Relaxed crystal structures

ScNbFe3Al (R3m), relaxed in r2SCAN:
{"group": "R3m", "cell": {"a": 4.946, "c": 12.298}, "sites": [["Al", "3a", 0, 0, 0], ["Sc", "3a", 0, 0, 0.3744], ["Nb", "3a", 0, 0, 0.619], ["Fe", "9b", 0.4998, 0.5002, 0.4999]]}

ScNbFe3Ni (R3m), relaxed in revTPSS:
{"group": "R3m", "cell": {"a": 4.739, "c": 12.014}, "sites": [["Ni", "3a", 0, 0, 0], ["Sc", "3a", 0, 0, 0.3738], ["Nb", "3a", 0, 0, 0.6184], ["Fe", "9b", 0.4999, 0.5001, 0.4998]]}

ScNbFe2CoSi (Cmc21), relaxed in revTPSS:
{"group": "Cmc2_1", "cell": {"a": 4.825, "b": 8.377, "c": 7.79}, "sites": [["Sc", "4a", 0, 0.3321, 0.062], ["Nb", "4a", 0, 0.3372, 0.4329], ["Si", "4a", 0, -0.0009, -0.0018], ["Co", "4a", 0, 0.8311, 0.2483], ["Fe", "8b", 0.743, 0.0864, 0.2485]]}

ScNbFe3Co (R3m), relaxed in revTPSS:
{"group": "R3m", "cell": {"a": 4.726, "c": 11.971}, "sites": [["Co", "3a", 0, 0, 0], ["Sc", "3a", 0, 0, 0.3747], ["Nb", "3a", 0, 0, 0.6229], ["Fe", "9b", 0.5, 0.5, 0.4998]]}
